Relaxed structures from a DFT study of these cases:
- a layer of atomic H on the Ru(0001) surface; 10.5 H atoms/nm²
- subsurface interstitial H under the Ru(0001) surface
- inward diffusion of H at the Ru(0001) surface
- outward diffusion of H at the Ru(0001) surface
- the transition state for diffusion of H into the Ru(0001) surface

They can include metastable forms, forms that only their symmetry keeps from distorting, and reference structures, such as a clean host or a free molecule. Many lattices were held, and may come from another functional. Learned potentials proposed many of the starting structures, and made any amorphous part.

A slab (6 H and 54 Ru atoms), relaxed in rev-vdW-DF2 with the first 18 atoms held:
60
Lattice="8.127 0 0 -4.0635 7.0382 0 0 0 24.2" pbc="T T F"
Ru 0 1.564 5.5
Ru 2.709 1.564 5.5
Ru 5.418 1.564 5.5
Ru -1.355 3.91 5.5
Ru 1.354 3.91 5.5
Ru 4.064 3.91 5.5
Ru -2.709 6.256 5.5
Ru 0 6.256 5.5
Ru 2.709 6.256 5.5
Ru 1.355 0.782 7.637
Ru 4.064 0.782 7.637
Ru 6.772 0.782 7.637
Ru 0 3.128 7.637
Ru 2.709 3.128 7.637
Ru 5.418 3.128 7.637
Ru -1.355 5.474 7.637
Ru 1.355 5.474 7.637
Ru 4.064 5.474 7.637
Ru 0 1.565 9.758
Ru 2.708 1.564 9.756
Ru 5.419 1.564 9.756
Ru -1.353 3.909 9.758
Ru 1.353 3.909 9.758
Ru 4.064 3.911 9.759
Ru -2.71 6.255 9.759
Ru 0 6.254 9.756
Ru 2.71 6.255 9.758
Ru 1.358 0.782 11.923
Ru 4.064 0.781 11.921
Ru 6.77 0.782 11.923
Ru 0.001 3.127 11.929
Ru 2.71 3.124 11.923
Ru 5.418 3.125 11.924
Ru -1.352 5.475 11.923
Ru 1.353 5.475 11.923
Ru 4.064 5.473 11.915
Ru 4.064 3.919 14.044
Ru 2.718 6.25 14.045
Ru -2.718 6.25 14.044
Ru 0.001 1.56 14.055
Ru 2.71 1.562 14.057
Ru 5.419 1.562 14.057
Ru -1.356 3.91 14.055
Ru 1.358 3.91 14.055
Ru 0.001 6.255 14.057
Ru 1.387 0.792 16.132
Ru 4.065 0.78 16.098
Ru 6.742 0.792 16.132
Ru 2.717 3.095 16.132
Ru 5.413 3.095 16.131
Ru -1.33 5.494 16.131
Ru 1.33 5.494 16.132
Ru 0.001 3.127 16.155
Ru 4.064 5.474 16.205
H 1.369 2.337 17.231
H 6.76 2.338 17.232
H 4.064 3.915 17.215
H 0 4.706 17.232
H -2.713 6.252 17.215
H 2.713 6.253 17.215

A slab (6 H and 54 Ru atoms), relaxed in rev-vdW-DF2 with the first 18 atoms held:
60
Lattice="8.127 0 0 -4.0635 7.0382 0 0 0 24.2" pbc="T T F"
Ru 0 1.564 5.5
Ru 2.709 1.564 5.5
Ru 5.418 1.564 5.5
Ru -1.355 3.91 5.5
Ru 1.354 3.91 5.5
Ru 4.064 3.91 5.5
Ru -2.709 6.256 5.5
Ru 0 6.256 5.5
Ru 2.709 6.256 5.5
Ru 1.355 0.782 7.637
Ru 4.064 0.782 7.637
Ru 6.772 0.782 7.637
Ru 0 3.128 7.637
Ru 2.709 3.128 7.637
Ru 5.418 3.128 7.637
Ru -1.355 5.474 7.637
Ru 1.355 5.474 7.637
Ru 4.064 5.474 7.637
Ru 0.001 1.563 9.756
Ru 2.711 1.563 9.757
Ru 5.417 1.565 9.759
Ru -1.354 3.911 9.759
Ru 1.355 3.91 9.757
Ru 4.065 3.909 9.757
Ru -2.707 6.255 9.759
Ru -0.001 6.254 9.759
Ru 2.71 6.256 9.756
Ru 1.357 0.782 11.926
Ru 4.063 0.784 11.924
Ru 6.774 0.781 11.913
Ru 0.005 3.123 11.92
Ru 2.712 3.126 11.925
Ru 5.415 3.127 11.924
Ru -1.356 5.474 11.925
Ru 1.36 5.471 11.92
Ru 4.064 5.471 11.926
Ru -0.01 1.561 14.043
Ru 5.425 1.559 14.05
Ru -1.346 3.908 14.05
Ru 1.349 3.912 14.048
Ru 0.005 6.249 14.05
Ru 2.706 6.265 14.043
Ru 2.71 1.561 14.067
Ru 4.067 3.909 14.067
Ru -2.709 6.255 14.058
Ru 1.361 0.794 16.138
Ru 4.056 0.797 16.13
Ru 0.022 3.129 16.136
Ru 2.709 3.128 16.113
Ru 5.401 3.126 16.131
Ru 1.365 5.453 16.135
Ru 4.055 5.461 16.138
Ru 6.769 0.783 16.158
Ru -1.356 5.475 16.158
H -0.019 1.589 17.217
H 4.088 2.331 17.221
H -2.706 4.698 17.217
H 0.011 4.685 17.224
H 2.677 6.259 17.217
H -1.358 7.031 17.217

A slab (6 H and 54 Ru atoms), relaxed in rev-vdW-DF2 with the first 18 atoms held:
60
Lattice="8.127 0 0 -4.0635 7.0382 0 0 0 24.2" pbc="T T F"
Ru 0 1.564 5.5
Ru 2.709 1.564 5.5
Ru 5.418 1.564 5.5
Ru -1.355 3.91 5.5
Ru 1.354 3.91 5.5
Ru 4.064 3.91 5.5
Ru -2.709 6.256 5.5
Ru 0 6.256 5.5
Ru 2.709 6.256 5.5
Ru 1.355 0.782 7.637
Ru 4.064 0.782 7.637
Ru 6.772 0.782 7.637
Ru 0 3.128 7.637
Ru 2.709 3.128 7.637
Ru 5.418 3.128 7.637
Ru -1.355 5.474 7.637
Ru 1.355 5.474 7.637
Ru 4.064 5.474 7.637
Ru -0.002 1.564 9.759
Ru 2.707 1.563 9.757
Ru 5.417 1.564 9.759
Ru -1.356 3.91 9.759
Ru 1.353 3.91 9.757
Ru 4.062 3.91 9.759
Ru -2.711 6.256 9.759
Ru -0.002 6.256 9.757
Ru 2.708 6.256 9.759
Ru 1.352 0.781 11.927
Ru 4.056 0.778 11.921
Ru 6.774 0.783 11.921
Ru -0.003 3.127 11.927
Ru 2.701 3.124 11.921
Ru 5.419 3.129 11.921
Ru -1.357 5.473 11.927
Ru 1.347 5.47 11.921
Ru 4.065 5.476 11.921
Ru 2.715 1.569 14.049
Ru 5.41 1.561 14.04
Ru 1.36 3.915 14.049
Ru 4.055 3.907 14.04
Ru 0.006 6.261 14.049
Ru 2.701 6.253 14.041
Ru -0.006 1.562 14.065
Ru -1.361 3.908 14.065
Ru -2.715 6.254 14.065
Ru 1.341 0.776 16.136
Ru 6.771 0.784 16.123
Ru -0.014 3.123 16.136
Ru 5.416 3.13 16.123
Ru -1.368 5.469 16.136
Ru 4.062 5.476 16.123
Ru 4.063 0.785 16.153
Ru 2.708 3.131 16.153
Ru 1.354 5.477 16.153
H 2.738 1.584 17.206
H 6.747 2.333 17.217
H 1.384 3.93 17.206
H 5.393 4.68 17.217
H 0.029 6.276 17.206
H 4.038 7.026 17.217

A slab (6 H and 54 Ru atoms), relaxed in rev-vdW-DF2 with the first 18 atoms held:
60
Lattice="8.127 0 0 -4.0635 7.0382 0 0 0 24.2" pbc="T T F"
Ru 0 1.564 5.5
Ru 2.709 1.564 5.5
Ru 5.418 1.564 5.5
Ru -1.355 3.91 5.5
Ru 1.354 3.91 5.5
Ru 4.064 3.91 5.5
Ru -2.709 6.256 5.5
Ru 0 6.256 5.5
Ru 2.709 6.256 5.5
Ru 1.355 0.782 7.637
Ru 4.064 0.782 7.637
Ru 6.772 0.782 7.637
Ru 0 3.128 7.637
Ru 2.709 3.128 7.637
Ru 5.418 3.128 7.637
Ru -1.355 5.474 7.637
Ru 1.355 5.474 7.637
Ru 4.064 5.474 7.637
Ru 0 1.566 9.754
Ru 2.708 1.563 9.755
Ru 5.419 1.563 9.755
Ru -1.355 3.912 9.757
Ru 1.355 3.913 9.757
Ru 4.064 3.912 9.755
Ru -2.707 6.254 9.758
Ru 0 6.256 9.758
Ru 2.709 6.255 9.758
Ru 1.354 0.783 11.913
Ru 4.064 0.786 11.916
Ru 6.774 0.783 11.913
Ru 0.001 3.132 11.921
Ru 2.712 3.13 11.922
Ru 5.417 3.13 11.922
Ru -1.355 5.472 11.927
Ru 1.357 5.473 11.928
Ru 4.065 5.471 11.925
Ru 0.001 1.563 14.03
Ru 2.706 1.556 14.043
Ru 5.424 1.556 14.043
Ru -1.352 3.906 14.057
Ru 1.356 3.906 14.056
Ru 4.065 3.908 14.068
Ru -2.705 6.264 14.054
Ru 0.002 6.265 14.057
Ru 2.709 6.263 14.054
Ru 1.363 0.8 16.138
Ru 4.066 0.818 16.133
Ru 6.769 0.798 16.138
Ru 0.002 3.117 16.136
Ru 2.724 3.118 16.114
Ru 5.408 3.119 16.114
Ru 4.066 5.445 16.131
Ru -1.367 5.462 16.16
Ru 1.371 5.463 16.161
H 2.689 0.022 17.205
H 5.437 0.024 17.204
H -0.002 1.55 17.23
H -2.7 4.689 17.22
H 0 4.681 17.211
H 2.704 4.688 17.22

A slab (6 H and 54 Ru atoms), relaxed in rev-vdW-DF2 with the first 18 atoms held:
60
Lattice="8.127 0 0 -4.0635 7.0382 0 0 0 24.2" pbc="T T F"
Ru 0 1.564 5.5
Ru 2.709 1.564 5.5
Ru 5.418 1.564 5.5
Ru -1.355 3.91 5.5
Ru 1.354 3.91 5.5
Ru 4.064 3.91 5.5
Ru -2.709 6.256 5.5
Ru 0 6.256 5.5
Ru 2.709 6.256 5.5
Ru 1.355 0.782 7.637
Ru 4.064 0.782 7.637
Ru 6.772 0.782 7.637
Ru 0 3.128 7.637
Ru 2.709 3.128 7.637
Ru 5.418 3.128 7.637
Ru -1.355 5.474 7.637
Ru 1.355 5.474 7.637
Ru 4.064 5.474 7.637
Ru 0.001 1.566 9.76
Ru 2.708 1.564 9.757
Ru 5.419 1.563 9.755
Ru -1.352 3.912 9.76
Ru 1.354 3.91 9.758
Ru 4.063 3.911 9.757
Ru -2.708 6.255 9.756
Ru 0 6.253 9.76
Ru 2.708 6.254 9.761
Ru 1.357 0.791 11.919
Ru 4.066 0.783 11.918
Ru 6.773 0.782 11.913
Ru -0.003 3.126 11.933
Ru 2.71 3.127 11.925
Ru 5.419 3.125 11.919
Ru -1.349 5.471 11.923
Ru 1.355 5.478 11.933
Ru 4.058 5.467 11.919
Ru 5.427 1.559 14.038
Ru -2.713 6.258 13.995
Ru -0.003 1.557 14.06
Ru 2.709 1.559 14.06
Ru -1.362 3.918 14.067
Ru 1.354 3.91 14.05
Ru 4.069 3.912 14.06
Ru -0.011 6.259 14.066
Ru 2.713 6.261 14.06
H -2.768 6.29 15.824
Ru 4.058 0.806 16.114
Ru -0.005 3.122 16.129
Ru 2.718 3.123 16.097
Ru 5.394 3.121 16.114
Ru 1.356 5.481 16.129
Ru 6.763 0.787 16.167
Ru 1.399 0.957 16.223
Ru 3.934 5.348 16.223
Ru -1.277 5.43 16.243
H 2.746 0.055 17.243
H 5.389 4.633 17.243
H -0.091 1.593 17.265
H 0.019 4.681 17.278
H 2.638 6.32 17.265

A slab (6 H and 54 Ru atoms), relaxed in rev-vdW-DF2 with the first 18 atoms held:
60
Lattice="8.127 0 0 -4.0635 7.0382 0 0 0 24.2" pbc="T T F"
Ru 0 1.564 5.5
Ru 2.709 1.564 5.5
Ru 5.418 1.564 5.5
Ru -1.355 3.91 5.5
Ru 1.354 3.91 5.5
Ru 4.064 3.91 5.5
Ru -2.709 6.256 5.5
Ru 0 6.256 5.5
Ru 2.709 6.256 5.5
Ru 1.355 0.782 7.637
Ru 4.064 0.782 7.637
Ru 6.772 0.782 7.637
Ru 0 3.128 7.637
Ru 2.709 3.128 7.637
Ru 5.418 3.128 7.637
Ru -1.355 5.474 7.637
Ru 1.355 5.474 7.637
Ru 4.064 5.474 7.637
Ru 0 1.564 9.756
Ru 2.708 1.563 9.759
Ru 5.419 1.563 9.755
Ru -1.353 3.912 9.759
Ru 1.355 3.91 9.761
Ru 4.064 3.911 9.76
Ru -2.707 6.255 9.758
Ru -0.001 6.254 9.758
Ru 2.709 6.256 9.756
Ru 1.35 0.789 11.917
Ru 4.068 0.791 11.911
Ru 6.773 0.781 11.918
Ru 0.007 3.119 11.918
Ru 2.71 3.127 11.932
Ru 5.411 3.119 11.911
Ru -1.356 5.474 11.933
Ru 1.366 5.472 11.918
Ru 4.055 5.473 11.917
Ru -1.356 3.846 14.019
Ru -2.76 6.285 14.022
Ru 0.054 6.288 14.019
Ru 0.002 1.566 14.075
Ru 2.711 1.55 14.071
Ru 5.414 1.566 14.069
Ru 1.346 3.914 14.057
Ru 4.076 3.914 14.071
Ru 2.708 6.253 14.075
H -1.353 5.472 14.754
Ru 4.061 0.822 16.135
Ru 2.716 3.123 16.106
Ru 5.381 3.109 16.135
Ru 1.37 0.821 16.162
Ru 6.758 0.79 16.177
Ru 0.033 3.121 16.154
Ru 1.377 5.448 16.154
Ru 4.037 5.44 16.162
Ru -1.355 5.474 16.435
H -0.047 1.578 17.242
H 2.674 6.29 17.242
H 2.701 0.017 17.325
H 0.014 4.684 17.33
H 5.399 4.689 17.324

A slab (6 H and 54 Ru atoms), relaxed in rev-vdW-DF2 with the first 18 atoms held:
60
Lattice="8.127 0 0 -4.0635 7.0382 0 0 0 24.2" pbc="T T F"
Ru 0 1.564 5.5
Ru 2.709 1.564 5.5
Ru 5.418 1.564 5.5
Ru -1.355 3.91 5.5
Ru 1.354 3.91 5.5
Ru 4.064 3.91 5.5
Ru -2.709 6.256 5.5
Ru 0 6.256 5.5
Ru 2.709 6.256 5.5
Ru 1.355 0.782 7.637
Ru 4.064 0.782 7.637
Ru 6.772 0.782 7.637
Ru 0 3.128 7.637
Ru 2.709 3.128 7.637
Ru 5.418 3.128 7.637
Ru -1.355 5.474 7.637
Ru 1.355 5.474 7.637
Ru 4.064 5.474 7.637
Ru -0.004 1.57 9.752
Ru 2.712 1.568 9.751
Ru 5.419 1.564 9.761
Ru -1.351 3.906 9.754
Ru 1.354 3.91 9.756
Ru 4.062 3.905 9.751
Ru -2.708 6.256 9.764
Ru 0.005 6.256 9.754
Ru 2.702 6.257 9.753
Ru 4.052 0.78 11.928
Ru 6.778 0.778 11.919
Ru 1.354 0.879 11.901
Ru -0.014 3.121 11.939
Ru 2.724 3.119 11.933
Ru 5.414 3.139 11.927
Ru -1.273 5.427 11.903
Ru 3.979 5.426 11.901
Ru 1.353 5.489 11.939
H -2.711 6.257 12.43
Ru -0.014 1.564 14.065
Ru 2.709 1.568 14.082
Ru 5.422 1.561 14.05
Ru -1.356 3.905 14.077
Ru 1.354 3.909 14.068
Ru 4.06 3.907 14.082
Ru 0.004 6.258 14.077
Ru 2.702 6.267 14.065
Ru -2.715 6.259 14.179
Ru 4.062 0.811 16.13
Ru 2.715 3.124 16.122
Ru 5.392 3.114 16.13
Ru 1.376 0.82 16.182
Ru 6.745 0.797 16.178
Ru 0.022 3.139 16.158
Ru 1.355 5.449 16.158
Ru 4.041 5.435 16.183
Ru -1.352 5.472 16.199
H 2.71 0.022 17.248
H -0.044 1.596 17.234
H 5.399 4.68 17.248
H 2.658 6.277 17.234
H 0.053 4.661 17.275

A slab (6 H and 54 Ru atoms), relaxed in rev-vdW-DF2 with the first 18 atoms held:
60
Lattice="8.127 0 0 -4.0635 7.0382 0 0 0 24.2" pbc="T T F"
Ru 0 1.564 5.5
Ru 2.709 1.564 5.5
Ru 5.418 1.564 5.5
Ru -1.355 3.91 5.5
Ru 1.354 3.91 5.5
Ru 4.064 3.91 5.5
Ru -2.709 6.256 5.5
Ru 0 6.256 5.5
Ru 2.709 6.256 5.5
Ru 1.355 0.782 7.637
Ru 4.064 0.782 7.637
Ru 6.772 0.782 7.637
Ru 0 3.128 7.637
Ru 2.709 3.128 7.637
Ru 5.418 3.128 7.637
Ru -1.355 5.474 7.637
Ru 1.355 5.474 7.637
Ru 4.064 5.474 7.637
Ru 0.001 1.564 9.76
Ru 2.708 1.566 9.76
Ru 5.418 1.563 9.76
Ru -1.353 3.897 9.753
Ru 1.358 3.908 9.76
Ru 4.061 3.909 9.76
Ru -2.72 6.262 9.754
Ru 0.012 6.261 9.753
Ru 2.709 6.255 9.76
Ru -1.355 5.473 11.821
Ru 1.354 0.785 11.928
Ru 4.064 0.787 11.922
Ru 6.774 0.78 11.921
Ru 0.006 3.123 11.929
Ru 2.711 3.126 11.938
Ru 5.413 3.124 11.922
Ru 1.361 5.47 11.928
Ru 4.059 5.471 11.928
H -1.359 5.474 13.54
Ru 0.002 1.566 14.062
Ru 2.711 1.554 14.082
Ru 5.413 1.565 14.053
Ru -1.354 3.823 14.107
Ru 1.352 3.91 14.068
Ru 4.071 3.91 14.082
Ru -2.782 6.296 14.116
Ru 0.074 6.296 14.107
Ru 2.707 6.251 14.061
Ru 4.068 0.815 16.148
Ru 2.716 3.122 16.121
Ru 5.389 3.104 16.148
Ru 1.373 0.81 16.18
Ru 6.755 0.79 16.181
Ru 0.031 3.125 16.175
Ru 1.371 5.446 16.174
Ru 4.047 5.44 16.179
Ru -1.358 5.474 16.184
H 2.711 0.008 17.247
H -0.047 1.575 17.244
H 5.41 4.683 17.247
H 2.675 6.287 17.244
H 0.008 4.686 17.258

A slab (6 H and 54 Ru atoms), relaxed in rev-vdW-DF2 with the first 18 atoms held:
60
Lattice="8.127 0 0 -4.0635 7.0382 0 0 0 24.2" pbc="T T F"
Ru 0 1.564 5.5
Ru 2.709 1.564 5.5
Ru 5.418 1.564 5.5
Ru -1.355 3.91 5.5
Ru 1.354 3.91 5.5
Ru 4.064 3.91 5.5
Ru -2.709 6.256 5.5
Ru 0 6.256 5.5
Ru 2.709 6.256 5.5
Ru 1.355 0.782 7.637
Ru 4.064 0.782 7.637
Ru 6.772 0.782 7.637
Ru 0 3.128 7.637
Ru 2.709 3.128 7.637
Ru 5.418 3.128 7.637
Ru -1.355 5.474 7.637
Ru 1.355 5.474 7.637
Ru 4.064 5.474 7.637
Ru 2.708 1.562 9.692
Ru -0.004 1.564 9.76
Ru 5.424 1.564 9.759
Ru -1.354 3.912 9.762
Ru 1.351 3.914 9.758
Ru 4.066 3.916 9.758
Ru 0 6.249 9.76
Ru -2.71 6.25 9.761
Ru 2.709 6.256 9.758
H 2.703 1.565 11.437
Ru 6.773 0.799 11.923
Ru 0.007 3.126 11.943
Ru 5.41 3.126 11.936
Ru -1.356 5.481 11.949
Ru 1.339 5.463 11.94
Ru 4.079 5.463 11.938
Ru 1.268 0.731 11.97
Ru 4.148 0.734 11.961
Ru 2.711 3.229 11.968
Ru -0.019 1.564 14.074
Ru 2.712 1.562 14.076
Ru 5.434 1.563 14.07
Ru -1.355 3.905 14.082
Ru 1.348 3.913 14.079
Ru 4.075 3.913 14.093
Ru -2.713 6.247 14.093
Ru 0.005 6.251 14.087
Ru 2.707 6.265 14.072
Ru 4.059 0.812 16.133
Ru 2.717 3.121 16.121
Ru 5.389 3.114 16.147
Ru 1.378 0.806 16.161
Ru 6.756 0.791 16.185
Ru 0.025 3.13 16.168
Ru 4.054 5.443 16.17
Ru -1.355 5.478 16.191
Ru 1.361 5.451 16.163
H 2.707 0.025 17.246
H -0.02 1.577 17.239
H 5.399 4.683 17.25
H 2.674 6.269 17.242
H 0.015 4.682 17.26

A slab (6 H and 54 Ru atoms), relaxed in rev-vdW-DF2 with the first 18 atoms held:
60
Lattice="8.127 0 0 -4.0635 7.0382 0 0 0 24.2" pbc="T T F"
Ru 0 1.564 5.5
Ru 2.709 1.564 5.5
Ru 5.418 1.564 5.5
Ru -1.355 3.91 5.5
Ru 1.354 3.91 5.5
Ru 4.064 3.91 5.5
Ru -2.709 6.256 5.5
Ru 0 6.256 5.5
Ru 2.709 6.256 5.5
Ru 1.355 0.782 7.637
Ru 4.064 0.782 7.637
Ru 6.772 0.782 7.637
Ru 0 3.128 7.637
Ru 2.709 3.128 7.637
Ru 5.418 3.128 7.637
Ru -1.355 5.474 7.637
Ru 1.355 5.474 7.637
Ru 4.064 5.474 7.637
Ru 0.001 1.563 9.758
Ru 2.708 1.562 9.758
Ru 5.417 1.562 9.759
Ru -1.353 3.912 9.757
Ru 1.354 3.909 9.757
Ru 4.065 3.911 9.757
Ru -2.707 6.255 9.76
Ru -0.002 6.253 9.76
Ru 2.709 6.255 9.76
Ru 1.357 0.779 11.924
Ru 4.062 0.781 11.92
Ru 6.774 0.777 11.906
Ru 0.005 3.129 11.922
Ru 2.711 3.126 11.922
Ru 5.413 3.13 11.915
Ru -1.356 5.471 11.93
Ru 1.357 5.469 11.924
Ru 4.063 5.469 11.922
Ru 0.011 1.546 14.028
Ru 5.408 1.546 14.031
Ru -1.355 3.918 14.045
Ru 1.355 3.904 14.049
Ru 2.706 6.261 14.043
Ru 2.711 1.557 14.065
Ru 4.064 3.907 14.06
Ru -2.708 6.254 14.066
Ru 0 6.255 14.06
H 6.779 2.32 15.368
Ru 4.057 0.801 16.123
Ru 2.715 3.115 16.098
Ru 4.058 5.449 16.137
Ru 1.357 5.453 16.132
Ru 6.76 0.709 16.203
Ru 1.385 0.795 16.151
Ru 5.318 3.141 16.155
Ru 0.089 3.151 16.187
Ru -1.354 5.478 16.164
H 2.712 0.014 17.233
H -0.022 1.559 17.217
H 5.394 4.678 17.238
H 0.021 4.678 17.255
H 2.677 6.207 17.262

A slab (6 H and 54 Ru atoms), relaxed in rev-vdW-DF2 with the first 18 atoms held:
60
Lattice="8.127 0 0 -4.0635 7.0382 0 0 0 24.2" pbc="T T F"
Ru 0 1.564 5.5
Ru 2.709 1.564 5.5
Ru 5.418 1.564 5.5
Ru -1.355 3.91 5.5
Ru 1.354 3.91 5.5
Ru 4.064 3.91 5.5
Ru -2.709 6.256 5.5
Ru 0 6.256 5.5
Ru 2.709 6.256 5.5
Ru 1.355 0.782 7.637
Ru 4.064 0.782 7.637
Ru 6.772 0.782 7.637
Ru 0 3.128 7.637
Ru 2.709 3.128 7.637
Ru 5.418 3.128 7.637
Ru -1.355 5.474 7.637
Ru 1.355 5.474 7.637
Ru 4.064 5.474 7.637
Ru 0.002 1.564 9.758
Ru 2.707 1.563 9.758
Ru 5.416 1.562 9.754
Ru -1.354 3.913 9.757
Ru 1.353 3.91 9.758
Ru 4.063 3.911 9.757
Ru -2.707 6.255 9.76
Ru -0.002 6.255 9.76
Ru 2.708 6.255 9.756
Ru 1.355 0.783 11.924
Ru 4.062 0.783 11.924
Ru 6.772 0.778 11.904
Ru 0.005 3.129 11.922
Ru 2.709 3.129 11.924
Ru 5.41 3.127 11.91
Ru -1.354 5.475 11.928
Ru 1.356 5.472 11.926
Ru 4.06 5.473 11.919
Ru 0.011 1.552 14.036
Ru 5.409 1.553 14.03
Ru -1.362 3.922 14.039
Ru 2.712 6.266 14.042
Ru 2.712 1.559 14.073
Ru 1.353 3.909 14.056
Ru 4.073 3.912 14.051
Ru -2.709 6.252 14.062
Ru 0.001 6.259 14.063
H -1.337 2.337 15.393
Ru 1.374 0.792 16.145
Ru 4.07 0.8 16.129
Ru 2.724 3.122 16.111
Ru 1.366 5.479 16.136
Ru 4.057 5.464 16.142
Ru 6.761 0.701 16.16
Ru 5.322 3.137 16.156
Ru 0.087 3.164 16.178
Ru -1.35 5.482 16.166
H 0.012 4.694 17.244
H 5.395 4.682 17.232
H -1.35 7.035 17.223
H 1.34 2.336 17.254
H 2.723 6.209 17.275

A slab (6 H and 54 Ru atoms), relaxed in rev-vdW-DF2 with the first 18 atoms held:
60
Lattice="8.127 0 0 -4.0635 7.0382 0 0 0 24.2" pbc="T T F"
Ru 0 1.564 5.5
Ru 2.709 1.564 5.5
Ru 5.418 1.564 5.5
Ru -1.355 3.91 5.5
Ru 1.354 3.91 5.5
Ru 4.064 3.91 5.5
Ru -2.709 6.256 5.5
Ru 0 6.256 5.5
Ru 2.709 6.256 5.5
Ru 1.355 0.782 7.637
Ru 4.064 0.782 7.637
Ru 6.772 0.782 7.637
Ru 0 3.128 7.637
Ru 2.709 3.128 7.637
Ru 5.418 3.128 7.637
Ru -1.355 5.474 7.637
Ru 1.355 5.474 7.637
Ru 4.064 5.474 7.637
Ru 0 1.57 9.757
Ru 2.711 1.564 9.755
Ru 5.415 1.566 9.756
Ru -1.352 3.913 9.758
Ru 1.353 3.911 9.756
Ru 4.065 3.908 9.755
Ru -2.703 6.253 9.757
Ru -0.001 6.253 9.758
Ru 2.704 6.253 9.757
Ru 1.385 0.799 11.903
Ru 4.061 0.782 11.923
Ru 6.744 0.798 11.889
Ru 0.003 3.138 11.927
Ru 2.71 3.128 11.928
Ru 5.416 3.13 11.923
Ru 4.064 5.439 11.903
Ru -1.35 5.471 11.932
Ru 1.348 5.467 11.927
H -4.062 7.037 12.962
Ru -0.011 1.592 14.076
Ru 2.717 1.565 14.072
Ru 5.419 1.563 14.05
Ru -1.354 3.906 14.065
Ru 1.356 3.909 14.057
Ru 4.067 3.902 14.072
Ru -2.686 6.243 14.097
Ru 0.003 6.258 14.065
Ru 2.68 6.252 14.076
Ru 4.062 0.811 16.125
Ru 2.719 3.122 16.113
Ru 5.392 3.115 16.125
Ru 1.383 0.811 16.161
Ru 6.747 0.797 16.177
Ru 0.025 3.135 16.154
Ru 1.361 5.449 16.154
Ru 4.053 5.435 16.161
Ru -1.356 5.474 16.178
H 2.71 0.012 17.238
H -0.029 1.587 17.225
H 5.408 4.685 17.238
H 2.675 6.269 17.225
H 0.014 4.684 17.258

A slab (6 H and 54 Ru atoms), relaxed in rev-vdW-DF2 with the first 18 atoms held:
60
Lattice="8.127 0 0 -4.0635 7.0382 0 0 0 24.2" pbc="T T F"
Ru 0 1.564 5.5
Ru 2.709 1.564 5.5
Ru 5.418 1.564 5.5
Ru -1.355 3.91 5.5
Ru 1.354 3.91 5.5
Ru 4.064 3.91 5.5
Ru -2.709 6.256 5.5
Ru 0 6.256 5.5
Ru 2.709 6.256 5.5
Ru 1.355 0.782 7.637
Ru 4.064 0.782 7.637
Ru 6.772 0.782 7.637
Ru 0 3.128 7.637
Ru 2.709 3.128 7.637
Ru 5.418 3.128 7.637
Ru -1.355 5.474 7.637
Ru 1.355 5.474 7.637
Ru 4.064 5.474 7.637
Ru 0.001 1.565 9.76
Ru 2.708 1.562 9.757
Ru 5.419 1.564 9.759
Ru -1.353 3.912 9.76
Ru 1.354 3.911 9.759
Ru 4.065 3.912 9.757
Ru -2.707 6.255 9.759
Ru -0.001 6.255 9.76
Ru 2.709 6.254 9.76
Ru 1.359 0.784 11.922
Ru 4.061 0.786 11.918
Ru 6.77 0.783 11.905
Ru 0.002 3.129 11.927
Ru 2.712 3.127 11.922
Ru 5.414 3.129 11.918
Ru -1.358 5.476 11.929
Ru 1.355 5.472 11.927
Ru 4.064 5.469 11.922
Ru -0.01 1.581 14.034
Ru 5.425 1.56 14.039
Ru 2.69 6.257 14.034
Ru 2.713 1.563 14.059
Ru -1.354 3.91 14.061
Ru 1.355 3.91 14.052
Ru 4.067 3.908 14.059
Ru -2.699 6.25 14.05
Ru 0.001 6.256 14.061
H -4.057 7.035 15.387
Ru 4.063 0.802 16.11
Ru 0.021 3.142 16.144
Ru 2.713 3.127 16.097
Ru 5.401 3.119 16.11
Ru 1.353 5.45 16.144
Ru 6.705 0.821 16.208
Ru 1.431 0.853 16.192
Ru 4.041 5.373 16.193
Ru -1.348 5.471 16.164
H 2.716 0.027 17.247
H -0.037 1.597 17.222
H 0.012 4.686 17.243
H 5.398 4.673 17.247
H 2.662 6.273 17.223
